Relaxed structures from a DFT study of these cases:
- MoF6 adsorbed on amorphous Al2O3 with 7.2 F per nm²
- the reaction MoF6 → MoF5* + F* on amorphous Al2O3 with 7.2 F per nm²

They can include metastable forms and reference structures, such as a clean host or a free molecule. Learned potentials proposed many of the starting structures, and made any amorphous part.

A slab (Al36F14H6MoO53), relaxed in r2SCAN+rVV10 with the first 52 atoms held:
110
Lattice="10.3634 0 0 -0.0736 10.699 0 0 0 30" pbc="T T F"
H 0.559 4.656 6
H 9.607 0.713 6.198
H 5.632 10.403 6.731
O 0.467 5.129 6.828
O 9.748 10.666 6.761
H 9.216 6.821 7.071
O 5.081 10.394 7.52
H 5.85 3.325 7.611
H 1.074 0.032 7.696
O 8.667 6.339 7.703
O 9.895 2.857 7.856
O 7.309 9.059 7.923
O 7.394 1.112 8.008
O 5.21 2.731 8.013
O 2.407 3.369 8.13
Al 9.449 4.684 8.081
Al 1.776 5.05 8.104
O 2.843 6.349 8.106
Al 8.641 10.293 8.097
O 1.708 0.529 8.281
Al 1.059 2.227 8.485
Al 5.694 1.061 8.626
O 7.882 4.029 8.639
O 9.609 8.793 8.656
Al 8.473 2.212 8.85
Al 5.698 9.097 8.78
Al 8.071 7.672 8.858
O 3.776 9.044 9.201
Al 3.864 3.176 9.336
O 0.419 4.942 9.326
O 9.387 0.712 9.424
Al 3.141 7.388 9.432
O 4.031 1.361 9.509
O 6.329 7.542 9.528
Al 2.936 10.63 9.5
O 5.972 10.427 9.972
Al 6.879 4.149 10.114
O 0.801 2.328 10.245
O 5.134 4.168 10.174
Al 10.305 8.272 10.16
O 1.593 7.613 10.329
O 9.011 7.104 10.36
O 7.605 2.534 10.503
O 2.728 4.054 10.619
Al 0.226 0.58 10.739
O 4.096 6.629 10.674
Al 0.954 4.024 10.782
O 1.936 10.629 10.955
O 7.274 5.504 11.122
Al 5.875 6.843 11.183
O 9.971 9.604 11.252
Al 4.009 4.947 11.604
Al 8.884 5.932 11.721
Al 5.886 10.112 11.679
O 10.059 4.566 11.911
Al 2.008 7.231 12.033
Al 8.135 1.872 12.079
O 9.809 1.274 12.239
O 6.306 8.384 12.177
O 7.002 0.593 12.471
O 2.486 5.616 12.53
O 5.214 5.701 12.641
O 0.315 7.413 12.632
O 4.443 10.586 12.631
Al 2.604 10.419 12.675
Al 10.08 9.125 12.884
O 2.804 8.509 12.962
O 2.282 1.431 13.334
O 8.106 3.206 13.281
O 5.224 2.494 13.353
O 0.941 10.142 13.537
O 8.608 5.864 13.561
Al 0.445 1.146 13.753
Al 9.594 4.253 13.78
O 8.784 8.48 13.807
Al 5.705 0.702 13.929
Al 7.013 8.48 13.902
Al 3.595 2.327 14.066
F 0.349 2.914 14.099
Al 6.63 3.117 14.287
Al 2.27 5.23 14.273
Al 9.97 6.96 14.309
O 0.553 5.415 14.432
Al 5.116 5.915 14.375
O 3.213 3.877 14.607
O 6.467 9.956 14.607
Al 2.775 8.14 14.711
O 6.412 7.088 14.779
O 3.465 6.512 14.854
O 6.225 4.653 14.985
O 9.602 0.775 15.077
F 4.249 1.037 15.07
O 6.85 1.607 15.12
F 1.068 7.861 15.106
Al 7.593 5.82 15.336
Al 7.832 0.181 15.592
F 3.432 9.332 15.608
O 8.853 4.391 15.683
F 9.026 6.895 15.804
F 8.256 9.426 16.313
Al 10.002 1.086 16.77
F 10.272 2.77 16.909
F 0.555 5.144 17.043
F 7.404 5.633 17.111
F 8.351 0.952 17.251
F 0.881 0.265 17.441
Mo 9.219 4.614 17.509
F 7.945 3.404 18.004
F 9.165 6.131 18.499
F 10.05 3.908 18.995

A slab (Al36F14H6MoO53), relaxed in r2SCAN+rVV10 with the first 52 atoms held:
110
Lattice="10.3634 0 0 -0.0736 10.699 0 0 0 30" pbc="T T F"
H 0.559 4.656 6
H 9.607 0.713 6.198
H 5.632 10.403 6.731
O 0.467 5.129 6.828
O 9.748 10.666 6.761
H 9.216 6.821 7.071
O 5.081 10.394 7.52
H 5.85 3.325 7.611
H 1.074 0.032 7.696
O 8.667 6.339 7.703
O 9.895 2.857 7.856
O 7.309 9.059 7.923
O 7.394 1.112 8.008
O 5.21 2.731 8.013
O 2.407 3.369 8.13
Al 9.449 4.684 8.081
Al 1.776 5.05 8.104
O 2.843 6.349 8.106
Al 8.641 10.293 8.097
O 1.708 0.529 8.281
Al 1.059 2.227 8.485
Al 5.694 1.061 8.626
O 7.882 4.029 8.639
O 9.609 8.793 8.656
Al 8.473 2.212 8.85
Al 5.698 9.097 8.78
Al 8.071 7.672 8.858
O 3.776 9.044 9.201
Al 3.864 3.176 9.336
O 0.419 4.942 9.326
O 9.387 0.712 9.424
Al 3.141 7.388 9.432
O 4.031 1.361 9.509
O 6.329 7.542 9.528
Al 2.936 10.63 9.5
O 5.972 10.427 9.972
Al 6.879 4.149 10.114
O 0.801 2.328 10.245
O 5.134 4.168 10.174
Al 10.305 8.272 10.16
O 1.593 7.613 10.329
O 9.011 7.104 10.36
O 7.605 2.534 10.503
O 2.728 4.054 10.619
Al 0.226 0.58 10.739
O 4.096 6.629 10.674
Al 0.954 4.024 10.782
O 1.936 10.629 10.955
O 7.274 5.504 11.122
Al 5.875 6.843 11.183
O 9.971 9.604 11.252
Al 4.009 4.947 11.604
Al 8.879 5.938 11.704
Al 5.924 10.068 11.666
O 10.064 4.597 11.889
Al 1.982 7.262 12.05
Al 8.137 1.843 12.06
O 9.825 1.276 12.23
O 6.342 8.372 12.223
O 7.06 0.506 12.512
O 2.466 5.644 12.515
O 5.209 5.722 12.646
O 4.49 10.567 12.603
O 0.315 7.488 12.679
Al 2.647 10.416 12.655
Al 10.077 9.19 12.925
O 2.803 8.537 12.976
O 2.396 1.478 13.215
O 8.083 3.19 13.186
O 5.307 2.49 13.319
O 8.627 5.95 13.49
O 0.962 10.231 13.537
Al 0.623 1.283 13.619
Al 9.553 4.294 13.757
Al 5.744 0.711 13.855
F 0.468 3.031 13.883
Al 3.675 2.367 14.017
Al 7.02 8.482 13.975
O 8.803 8.591 13.951
Al 6.704 3.153 14.308
Al 2.254 5.251 14.254
Al 9.934 6.977 14.341
Al 5.11 5.932 14.385
O 3.251 3.914 14.525
O 0.55 5.456 14.503
Al 2.749 8.16 14.731
O 6.334 9.9 14.774
O 3.452 6.538 14.852
O 6.452 7.057 14.858
F 4.259 1.032 15.006
F 9.882 1.079 15
O 6.137 4.639 15.023
F 1.042 7.908 15.135
O 6.783 1.634 15.177
O 8.715 4.226 15.377
Al 7.578 5.689 15.461
F 3.383 9.353 15.645
F 8.96 6.827 15.851
Al 6.828 0.223 16.189
F 1.646 1.145 16.556
F 0.238 2.956 16.699
F 8.457 0.021 16.829
F 0.219 9.953 16.913
Mo 10.25 1.032 17.119
Al 9.046 4.02 17.096
F 7.571 5.159 17.219
F 8.541 2.332 17.446
F 5.905 0.066 17.53
F 9.88 4.752 18.313
O 0.062 1.094 18.753

A slab (Al36F14H6MoO53), relaxed in r2SCAN+rVV10 with the first 52 atoms held:
110
Lattice="10.3634 0 0 -0.0736 10.699 0 0 0 30" pbc="T T F"
H 0.559 4.656 6
H 9.607 0.713 6.198
H 5.632 10.403 6.731
O 0.467 5.129 6.828
O 9.748 10.666 6.761
H 9.216 6.821 7.071
O 5.081 10.394 7.52
H 5.85 3.325 7.611
H 1.074 0.032 7.696
O 8.667 6.339 7.703
O 9.895 2.857 7.856
O 7.309 9.059 7.923
O 7.394 1.112 8.008
O 5.21 2.731 8.013
O 2.407 3.369 8.13
Al 9.449 4.684 8.081
Al 1.776 5.05 8.104
O 2.843 6.349 8.106
Al 8.641 10.293 8.097
O 1.708 0.529 8.281
Al 1.059 2.227 8.485
Al 5.694 1.061 8.626
O 7.882 4.029 8.639
O 9.609 8.793 8.656
Al 8.473 2.212 8.85
Al 5.698 9.097 8.78
Al 8.071 7.672 8.858
O 3.776 9.044 9.201
Al 3.864 3.176 9.336
O 0.419 4.942 9.326
O 9.387 0.712 9.424
Al 3.141 7.388 9.432
O 4.031 1.361 9.509
O 6.329 7.542 9.528
Al 2.936 10.63 9.5
O 5.972 10.427 9.972
Al 6.879 4.149 10.114
O 0.801 2.328 10.245
O 5.134 4.168 10.174
Al 10.305 8.272 10.16
O 1.593 7.613 10.329
O 9.011 7.104 10.36
O 7.605 2.534 10.503
O 2.728 4.054 10.619
Al 0.226 0.58 10.739
O 4.096 6.629 10.674
Al 0.954 4.024 10.782
O 1.936 10.629 10.955
O 7.274 5.504 11.122
Al 5.875 6.843 11.183
O 9.971 9.604 11.252
Al 4.009 4.947 11.604
Al 8.878 5.942 11.707
Al 5.892 10.094 11.682
O 10.068 4.605 11.889
Al 8.132 1.842 12.045
Al 1.99 7.239 12.042
O 9.811 1.267 12.228
O 6.342 8.379 12.208
O 7.015 0.56 12.471
O 2.485 5.628 12.53
O 5.217 5.714 12.639
O 0.307 7.434 12.653
Al 2.601 10.427 12.686
O 4.46 10.549 12.661
Al 10.077 9.139 12.903
O 2.771 8.527 12.983
O 8.052 3.239 13.115
O 2.299 1.426 13.328
O 5.221 2.488 13.302
O 8.614 5.9 13.53
O 0.901 10.179 13.59
Al 9.554 4.277 13.715
Al 0.449 1.199 13.753
Al 5.749 0.69 13.94
F 0.425 3.002 13.932
O 8.841 8.512 13.942
Al 7.057 8.489 13.952
Al 3.618 2.325 14.051
Al 6.636 3.163 14.198
Al 2.266 5.22 14.269
Al 9.972 6.958 14.346
Al 5.139 5.946 14.373
O 0.556 5.43 14.472
O 3.223 3.874 14.583
Al 2.768 8.134 14.724
O 6.604 9.994 14.686
O 6.488 7.054 14.796
O 3.476 6.516 14.856
O 9.519 1.169 15.048
O 6.175 4.644 14.996
F 4.27 1.025 15.058
O 6.82 1.68 15.081
F 1.067 7.873 15.153
Al 7.671 5.642 15.306
O 8.722 4.092 15.404
Al 7.918 0.402 15.669
F 3.437 9.289 15.669
F 9.015 6.736 15.85
Al 9.414 2.629 16.147
F 0.513 2.952 16.847
F 8.231 9.899 16.768
F 8.293 1.79 17.14
F 7.155 5.815 17.177
F 6.146 8.189 17.363
F 8.496 7.643 18.403
Mo 6.799 7.072 18.624
F 5.152 6.289 18.729
F 7.396 5.768 19.752
F 6.468 8.227 19.966

A slab (Al36F14H6MoO53), relaxed in r2SCAN+rVV10 with the first 52 atoms held:
110
Lattice="10.3634 0 0 -0.0736 10.699 0 0 0 30" pbc="T T F"
H 0.559 4.656 6
H 9.607 0.713 6.198
H 5.632 10.403 6.731
O 0.467 5.129 6.828
O 9.748 10.666 6.761
H 9.216 6.821 7.071
O 5.081 10.394 7.52
H 5.85 3.325 7.611
H 1.074 0.032 7.696
O 8.667 6.339 7.703
O 9.895 2.857 7.856
O 7.309 9.059 7.923
O 7.394 1.112 8.008
O 5.21 2.731 8.013
O 2.407 3.369 8.13
Al 9.449 4.684 8.081
Al 1.776 5.05 8.104
O 2.843 6.349 8.106
Al 8.641 10.293 8.097
O 1.708 0.529 8.281
Al 1.059 2.227 8.485
Al 5.694 1.061 8.626
O 7.882 4.029 8.639
O 9.609 8.793 8.656
Al 8.473 2.212 8.85
Al 5.698 9.097 8.78
Al 8.071 7.672 8.858
O 3.776 9.044 9.201
Al 3.864 3.176 9.336
O 0.419 4.942 9.326
O 9.387 0.712 9.424
Al 3.141 7.388 9.432
O 4.031 1.361 9.509
O 6.329 7.542 9.528
Al 2.936 10.63 9.5
O 5.972 10.427 9.972
Al 6.879 4.149 10.114
O 0.801 2.328 10.245
O 5.134 4.168 10.174
Al 10.305 8.272 10.16
O 1.593 7.613 10.329
O 9.011 7.104 10.36
O 7.605 2.534 10.503
O 2.728 4.054 10.619
Al 0.226 0.58 10.739
O 4.096 6.629 10.674
Al 0.954 4.024 10.782
O 1.936 10.629 10.955
O 7.274 5.504 11.122
Al 5.875 6.843 11.183
O 9.971 9.604 11.252
Al 4.009 4.947 11.604
Al 8.878 5.942 11.706
Al 5.891 10.094 11.681
O 10.068 4.605 11.89
Al 8.132 1.841 12.045
Al 1.99 7.239 12.042
O 9.811 1.266 12.229
O 6.343 8.379 12.208
O 7.015 0.559 12.471
O 2.485 5.629 12.531
O 5.217 5.714 12.638
O 0.307 7.434 12.654
Al 2.601 10.428 12.686
O 4.46 10.548 12.66
Al 10.076 9.139 12.903
O 2.771 8.527 12.984
O 8.053 3.239 13.114
O 2.298 1.426 13.328
O 5.22 2.487 13.301
O 8.614 5.9 13.53
O 0.901 10.179 13.59
Al 9.555 4.276 13.714
Al 0.448 1.199 13.754
Al 5.748 0.689 13.94
F 0.425 3.001 13.932
O 8.84 8.512 13.942
Al 7.056 8.49 13.951
Al 3.617 2.325 14.05
Al 6.635 3.162 14.196
Al 2.266 5.22 14.27
Al 9.973 6.958 14.348
Al 5.138 5.945 14.372
O 0.555 5.43 14.473
O 3.224 3.874 14.583
Al 2.768 8.134 14.725
O 6.602 9.994 14.686
O 6.488 7.053 14.794
O 3.477 6.516 14.858
O 9.518 1.168 15.05
O 6.175 4.644 14.992
F 4.268 1.024 15.057
O 6.819 1.679 15.081
F 1.066 7.873 15.153
Al 7.673 5.642 15.298
O 8.723 4.093 15.403
Al 7.916 0.401 15.671
F 3.437 9.285 15.677
F 9.013 6.737 15.851
Al 9.413 2.63 16.148
F 0.516 2.949 16.842
F 8.221 9.899 16.773
F 8.291 1.794 17.141
F 7.15 5.803 17.165
F 6.093 8.178 17.334
F 5.039 6.209 18.544
F 8.369 7.627 18.488
Mo 6.67 7.025 18.599
F 7.209 5.715 19.749
F 6.221 8.136 19.944

A slab (Al36F14H6MoO53), relaxed in r2SCAN+rVV10 with the first 52 atoms held:
110
Lattice="10.3634 0 0 -0.0736 10.699 0 0 0 30" pbc="T T F"
H 0.559 4.656 6
H 9.607 0.713 6.198
H 5.632 10.403 6.731
O 0.467 5.129 6.828
O 9.748 10.666 6.761
H 9.216 6.821 7.071
O 5.081 10.394 7.52
H 5.85 3.325 7.611
H 1.074 0.032 7.696
O 8.667 6.339 7.703
O 9.895 2.857 7.856
O 7.309 9.059 7.923
O 7.394 1.112 8.008
O 5.21 2.731 8.013
O 2.407 3.369 8.13
Al 9.449 4.684 8.081
Al 1.776 5.05 8.104
O 2.843 6.349 8.106
Al 8.641 10.293 8.097
O 1.708 0.529 8.281
Al 1.059 2.227 8.485
Al 5.694 1.061 8.626
O 7.882 4.029 8.639
O 9.609 8.793 8.656
Al 8.473 2.212 8.85
Al 5.698 9.097 8.78
Al 8.071 7.672 8.858
O 3.776 9.044 9.201
Al 3.864 3.176 9.336
O 0.419 4.942 9.326
O 9.387 0.712 9.424
Al 3.141 7.388 9.432
O 4.031 1.361 9.509
O 6.329 7.542 9.528
Al 2.936 10.63 9.5
O 5.972 10.427 9.972
Al 6.879 4.149 10.114
O 0.801 2.328 10.245
O 5.134 4.168 10.174
Al 10.305 8.272 10.16
O 1.593 7.613 10.329
O 9.011 7.104 10.36
O 7.605 2.534 10.503
O 2.728 4.054 10.619
Al 0.226 0.58 10.739
O 4.096 6.629 10.674
Al 0.954 4.024 10.782
O 1.936 10.629 10.955
O 7.274 5.504 11.122
Al 5.875 6.843 11.183
O 9.971 9.604 11.252
Al 4.009 4.947 11.604
Al 8.875 5.949 11.698
Al 5.902 10.086 11.685
O 10.063 4.608 11.87
Al 8.134 1.839 12.036
Al 1.983 7.245 12.043
O 9.809 1.256 12.242
O 6.351 8.363 12.213
O 7.026 0.552 12.479
O 2.479 5.634 12.52
O 5.215 5.715 12.646
O 0.305 7.449 12.657
Al 2.602 10.425 12.695
O 4.47 10.54 12.667
Al 10.078 9.141 12.907
O 2.762 8.535 12.982
O 8.05 3.237 13.092
O 2.311 1.422 13.35
O 5.241 2.459 13.32
O 8.625 5.938 13.495
O 0.888 10.192 13.605
Al 9.548 4.304 13.674
Al 0.457 1.212 13.768
Al 5.739 0.688 13.939
F 0.413 3.005 13.896
Al 7.059 8.417 13.95
O 8.845 8.548 13.981
Al 3.631 2.325 14.068
Al 6.66 3.153 14.198
Al 2.271 5.23 14.26
Al 5.146 5.92 14.39
Al 9.96 6.949 14.352
O 3.254 3.894 14.546
O 0.563 5.434 14.457
Al 2.765 8.133 14.726
O 6.62 9.953 14.654
O 3.478 6.52 14.851
O 6.492 7.024 14.858
O 6.179 4.615 14.997
F 4.292 1.027 15.076
O 9.507 1.196 15.116
O 6.86 1.669 15.101
F 1.063 7.873 15.154
O 8.766 4.105 15.328
Al 7.915 0.323 15.503
Al 7.656 5.597 15.451
F 3.429 9.325 15.625
F 9.006 6.732 15.862
Al 9.5 2.723 16.131
F 0.691 2.927 16.657
F 8.105 10.399 17.006
F 7.382 5.329 17.232
F 8.404 2.642 17.482
F 6.036 3.267 17.7
Mo 7.29 3.994 18.819
F 9.019 4.561 18.773
F 5.935 5.172 19.118
F 7.228 2.345 19.56
F 7.498 4.4 20.599

A slab (Al36F14H6MoO53), relaxed in r2SCAN+rVV10 with the first 52 atoms held:
110
Lattice="10.3634 0 0 -0.0736 10.699 0 0 0 30" pbc="T T F"
H 0.559 4.656 6
H 9.607 0.713 6.198
H 5.632 10.403 6.731
O 0.467 5.129 6.828
O 9.748 10.666 6.761
H 9.216 6.821 7.071
O 5.081 10.394 7.52
H 5.85 3.325 7.611
H 1.074 0.032 7.696
O 8.667 6.339 7.703
O 9.895 2.857 7.856
O 7.309 9.059 7.923
O 7.394 1.112 8.008
O 5.21 2.731 8.013
O 2.407 3.369 8.13
Al 9.449 4.684 8.081
Al 1.776 5.05 8.104
O 2.843 6.349 8.106
Al 8.641 10.293 8.097
O 1.708 0.529 8.281
Al 1.059 2.227 8.485
Al 5.694 1.061 8.626
O 7.882 4.029 8.639
O 9.609 8.793 8.656
Al 8.473 2.212 8.85
Al 5.698 9.097 8.78
Al 8.071 7.672 8.858
O 3.776 9.044 9.201
Al 3.864 3.176 9.336
O 0.419 4.942 9.326
O 9.387 0.712 9.424
Al 3.141 7.388 9.432
O 4.031 1.361 9.509
O 6.329 7.542 9.528
Al 2.936 10.63 9.5
O 5.972 10.427 9.972
Al 6.879 4.149 10.114
O 0.801 2.328 10.245
O 5.134 4.168 10.174
Al 10.305 8.272 10.16
O 1.593 7.613 10.329
O 9.011 7.104 10.36
O 7.605 2.534 10.503
O 2.728 4.054 10.619
Al 0.226 0.58 10.739
O 4.096 6.629 10.674
Al 0.954 4.024 10.782
O 1.936 10.629 10.955
O 7.274 5.504 11.122
Al 5.875 6.843 11.183
O 9.971 9.604 11.252
Al 4.009 4.947 11.604
Al 8.879 5.938 11.704
Al 5.924 10.068 11.666
O 10.064 4.597 11.888
Al 1.982 7.262 12.049
Al 8.137 1.844 12.06
O 9.825 1.275 12.232
O 6.342 8.372 12.223
O 7.059 0.507 12.512
O 2.467 5.643 12.516
O 5.209 5.722 12.646
O 4.49 10.568 12.604
O 0.315 7.488 12.679
Al 2.647 10.416 12.654
Al 10.078 9.19 12.924
O 2.804 8.536 12.975
O 2.397 1.477 13.216
O 8.083 3.191 13.187
O 5.307 2.491 13.321
O 8.627 5.95 13.489
O 0.964 10.23 13.536
Al 0.624 1.283 13.62
Al 9.553 4.294 13.758
Al 5.744 0.711 13.856
F 0.467 3.031 13.883
Al 3.675 2.367 14.019
Al 7.021 8.482 13.975
O 8.804 8.592 13.951
Al 6.704 3.154 14.309
Al 2.254 5.251 14.255
Al 9.934 6.977 14.341
Al 5.111 5.933 14.385
O 3.249 3.912 14.528
O 0.55 5.456 14.503
Al 2.749 8.16 14.729
O 6.335 9.901 14.774
O 3.453 6.537 14.851
O 6.452 7.058 14.859
F 4.26 1.032 15.008
F 9.895 1.076 15.008
O 6.137 4.64 15.024
F 1.042 7.909 15.135
O 6.783 1.635 15.178
O 8.715 4.226 15.379
Al 7.578 5.69 15.462
F 3.386 9.352 15.643
F 8.96 6.828 15.851
Al 6.83 0.224 16.189
F 1.653 1.144 16.589
F 0.239 2.953 16.705
F 8.46 0.024 16.827
F 0.22 9.953 16.935
Mo 10.251 1.033 17.132
Al 9.044 4.021 17.097
F 7.569 5.162 17.219
F 8.537 2.337 17.449
F 5.909 0.064 17.533
F 9.881 4.756 18.31
O 0.046 1.1 18.767

A slab (Al36F8H6O53), relaxed in r2SCAN+rVV10 with the first 52 atoms held:
103
Lattice="10.3634 0 0 -0.0736 10.699 0 0 0 30" pbc="T T F"
H 0.559 4.656 6
H 9.607 0.713 6.198
H 5.632 10.403 6.731
O 0.467 5.129 6.828
O 9.748 10.666 6.761
H 9.216 6.821 7.071
O 5.081 10.394 7.52
H 5.85 3.325 7.611
H 1.074 0.032 7.696
O 8.667 6.339 7.703
O 9.895 2.857 7.856
O 7.309 9.059 7.923
O 7.394 1.112 8.008
O 5.21 2.731 8.013
O 2.407 3.369 8.13
Al 9.449 4.684 8.081
Al 1.776 5.05 8.104
O 2.843 6.349 8.106
Al 8.641 10.293 8.097
O 1.708 0.529 8.281
Al 1.059 2.227 8.485
Al 5.694 1.061 8.626
O 7.882 4.029 8.639
O 9.609 8.793 8.656
Al 8.473 2.212 8.85
Al 5.698 9.097 8.78
Al 8.071 7.672 8.858
O 3.776 9.044 9.201
Al 3.864 3.176 9.336
O 0.419 4.942 9.326
O 9.387 0.712 9.424
Al 3.141 7.388 9.432
O 4.031 1.361 9.509
O 6.329 7.542 9.528
Al 2.936 10.63 9.5
O 5.972 10.427 9.972
Al 6.879 4.149 10.114
O 0.801 2.328 10.245
O 5.134 4.168 10.174
Al 10.305 8.272 10.16
O 1.593 7.613 10.329
O 9.011 7.104 10.36
O 7.605 2.534 10.503
O 2.728 4.054 10.619
Al 0.226 0.58 10.739
O 4.096 6.629 10.674
Al 0.954 4.024 10.782
O 1.936 10.629 10.955
O 7.274 5.504 11.122
Al 5.875 6.843 11.183
O 9.971 9.604 11.252
Al 4.009 4.947 11.604
Al 8.894 5.909 11.688
Al 5.908 10.131 11.685
O 10.084 4.583 11.919
Al 8.146 1.862 12.043
Al 2.011 7.242 12.038
O 6.35 8.411 12.173
O 9.831 1.256 12.254
O 7.056 0.563 12.507
O 2.468 5.62 12.534
O 5.199 5.743 12.643
O 0.336 7.447 12.672
Al 2.657 10.442 12.676
O 4.501 10.61 12.674
Al 10.125 9.146 12.902
O 2.829 8.525 12.952
O 8.078 3.222 13.105
O 2.364 1.454 13.35
O 5.339 2.555 13.471
O 8.588 6.001 13.466
O 1.002 10.166 13.535
Al 0.534 1.185 13.729
Al 9.501 4.225 13.829
Al 7.061 8.495 13.868
Al 5.785 0.803 13.955
O 8.852 8.585 13.953
Al 3.685 2.373 14.104
F 0.32 2.901 14.119
Al 2.203 5.229 14.272
Al 9.945 6.958 14.346
Al 5.04 5.989 14.377
Al 6.89 3.29 14.478
O 0.484 5.404 14.508
O 3.145 3.882 14.616
O 6.407 7.131 14.74
Al 2.719 8.174 14.706
O 6.647 9.984 14.691
O 3.388 6.543 14.857
O 9.723 0.673 15.094
F 4.327 1.05 15.108
O 6.033 4.746 15.094
Al 7.579 5.751 15.112
F 1.024 7.864 15.124
O 6.953 1.679 15.173
O 8.399 4.201 15.273
Al 7.978 0.333 15.39
F 3.419 9.357 15.589
F 8.873 6.789 15.831
Al 10.231 0.345 16.788
F 0.658 9.671 17.028
F 8.404 10.63 17.044
F 0.321 1.7 17.586
